Relaxed surfaces of Th2SeI2 (R-3m)

Miller indices refer to the conventional cell with roughly a = 4.3 Å, c = 34.2 Å. A slab's termination, or an adsorbate's site, needn't be the most stable one. Unless it was free, the lattice is the bulk crystal's, which may come from another functional.

A (0001) slab (2 I, 1 Se and 2 Th atoms), relaxed in RPBE:
5
Lattice="4.2639 0 0 -2.1319 3.6926 0 0 0 22.8926" pbc="T T F"
I 0 0 7.726
Th 2.132 1.231 9.903
Se 0 2.462 11.446
Th 0 0 12.99
I 2.132 1.231 15.167

A (0001) slab with H added as an adsorbate (1 H, 6 I, 3 Se and 6 Th atoms), relaxed in RPBE with the first 9 atoms held:
16
Lattice="0 7.3853 0 -6.3958 3.6926 0 0 0 22.8926" pbc="T T F"
I 0 0 6.476
I -2.132 3.693 6.476
I -4.264 7.385 6.476
Th -2.132 1.231 8.653
Th -4.264 4.924 8.653
Th 0 4.924 8.653
Se -4.264 2.462 10.196
Se 0 2.462 10.196
Se -2.132 6.154 10.196
Th -2.132 3.693 11.737
Th -4.264 7.385 11.737
Th 0 0 11.944
I -2.321 1.34 13.899
I 0 4.705 13.899
I -4.075 5.033 13.899
H 0 0 13.988

A (0001) slab with H added as an adsorbate (1 H, 6 I, 3 Se and 6 Th atoms), relaxed in RPBE with the first 9 atoms held:
16
Lattice="0 7.3853 0 -6.3958 3.6926 0 0 0 22.8926" pbc="T T F"
I 0 0 6.476
I -2.132 3.693 6.476
I -4.264 7.385 6.476
Th -2.132 1.231 8.653
Th -4.264 4.924 8.653
Th 0 4.924 8.653
Se -4.264 2.462 10.196
Se 0 2.462 10.196
Se -2.132 6.154 10.196
Th -6.3 3.637 11.846
Th -2.228 3.636 11.853
Th -4.263 7.497 11.853
H -4.262 2.461 12.654
I -1.98 1.143 14.033
I -0.148 4.842 14.032
I -4.268 5.093 14.032

A (0001) slab with OH added as an adsorbate (1 H, 6 I, 1 O, 3 Se and 6 Th atoms), relaxed in RPBE with the first 9 atoms held:
17
Lattice="0 7.3853 0 -6.3958 3.6926 0 0 0 22.8926" pbc="T T F"
I 0 0 6.476
I -2.132 3.693 6.476
I -4.264 7.385 6.476
Th -2.132 1.231 8.653
Th -4.264 4.924 8.653
Th 0 4.924 8.653
Se -4.264 2.462 10.196
Se 0 2.462 10.196
Se -2.132 6.154 10.196
Th -2.132 3.692 11.742
Th -4.266 7.387 11.742
Th -6.395 3.693 12.001
I -0.004 4.308 13.998
I -3.743 5.226 13.99
I -2.673 8.925 13.999
O -0.014 7.383 14.097
H -0.042 7.385 15.061

A (0001) slab with OH added as an adsorbate (1 H, 6 I, 1 O, 3 Se and 6 Th atoms), relaxed in RPBE with the first 9 atoms held:
17
Lattice="0 7.3853 0 -6.3958 3.6926 0 0 0 22.8926" pbc="T T F"
I 0 0 6.476
I -2.132 3.693 6.476
I -4.264 7.385 6.476
Th -2.132 1.231 8.653
Th -4.264 4.924 8.653
Th 0 4.924 8.653
Se -4.264 2.462 10.196
Se 0 2.462 10.196
Se -2.132 6.154 10.196
Th -6.308 3.641 11.855
Th -2.221 3.642 11.855
Th -4.263 7.488 11.855
O -4.263 2.461 12.882
H -4.261 2.46 13.858
I -1.814 1.048 14.138
I -0.316 4.741 14.137
I -4.263 5.289 14.137

A (0001) slab (6 I, 3 Se and 6 Th atoms), relaxed in RPBE with the first 9 atoms held:
15
Lattice="0 7.3853 0 -6.3958 3.6926 0 0 0 22.8926" pbc="T T F"
I 0 0 6.476
I -2.132 3.693 6.476
I -4.264 7.385 6.476
Th -2.132 1.231 8.653
Th -4.264 4.924 8.653
Th 0 4.924 8.653
Se -4.264 2.462 10.196
Se 0 2.462 10.196
Se -2.132 6.154 10.196
Th 0 0 11.744
Th -2.132 3.693 11.745
Th -4.264 7.385 11.745
I -2.132 1.232 13.924
I -4.263 4.924 13.924
I 0 4.923 13.924

A (0001) slab with N added as an adsorbate (6 I, 1 N, 3 Se and 6 Th atoms), relaxed in RPBE with the first 9 atoms held:
16
Lattice="0 7.3853 0 -6.3958 3.6926 0 0 0 22.8926" pbc="T T F"
I 0 0 6.476
I -2.132 3.693 6.476
I -4.264 7.385 6.476
Th -2.132 1.231 8.653
Th -4.264 4.924 8.653
Th 0 4.924 8.653
Se -4.264 2.462 10.196
Se 0 2.462 10.196
Se -2.132 6.154 10.196
N -4.262 4.924 11.461
Th -6.207 3.801 11.87
Th -2.317 3.802 11.87
Th -4.262 7.17 11.87
I -2.13 1.232 13.948
I -6.394 8.617 13.948
I -4.261 4.925 14.55

A (0001) slab with O added as an adsorbate (6 I, 1 O, 3 Se and 6 Th atoms), relaxed in RPBE with the first 9 atoms held:
16
Lattice="0 7.3853 0 -6.3958 3.6926 0 0 0 22.8926" pbc="T T F"
I 0 0 6.476
I -2.132 3.693 6.476
I -4.264 7.385 6.476
Th -2.132 1.231 8.653
Th -4.264 4.924 8.653
Th 0 4.924 8.653
Se -4.264 2.462 10.196
Se 0 2.462 10.196
Se -2.132 6.154 10.196
Th -6.196 3.577 11.982
Th -2.332 3.577 11.982
Th -4.264 7.616 11.982
O -4.264 2.462 12.791
I -1.824 1.053 14.163
I -0.308 4.746 14.163
I -4.264 5.279 14.163

A (0001) slab with CO added as an adsorbate (1 C, 6 I, 1 O, 3 Se and 6 Th atoms), relaxed in RPBE with the first 9 atoms held:
17
Lattice="0 7.3853 0 -6.3958 3.6926 0 0 0 22.8926" pbc="T T F"
I 0 0 6.476
I -2.132 3.693 6.476
I -4.264 7.385 6.476
Th -2.132 1.231 8.653
Th -4.264 4.924 8.653
Th 0 4.924 8.653
Se -4.264 2.462 10.196
Se 0 2.462 10.196
Se -2.132 6.154 10.196
Th -0.001 0 11.742
Th -2.132 3.692 11.742
Th -4.264 7.386 11.742
I -2.133 1.232 13.919
I -4.266 4.923 13.914
I -0.001 4.922 13.917
C -4.432 4.835 18.422
O -3.492 4.498 18.973

A (0001) slab (2 I, 1 Se and 2 Th atoms), relaxed in r2SCAN+rVV10:
5
Lattice="4.2814 0 0 -2.1407 3.7078 0 0 0 22.861" pbc="T T F"
I 0 0 7.805
Th 2.141 1.236 9.936
Se 0 2.472 11.431
Th 0 0 12.925
I 2.141 1.236 15.056
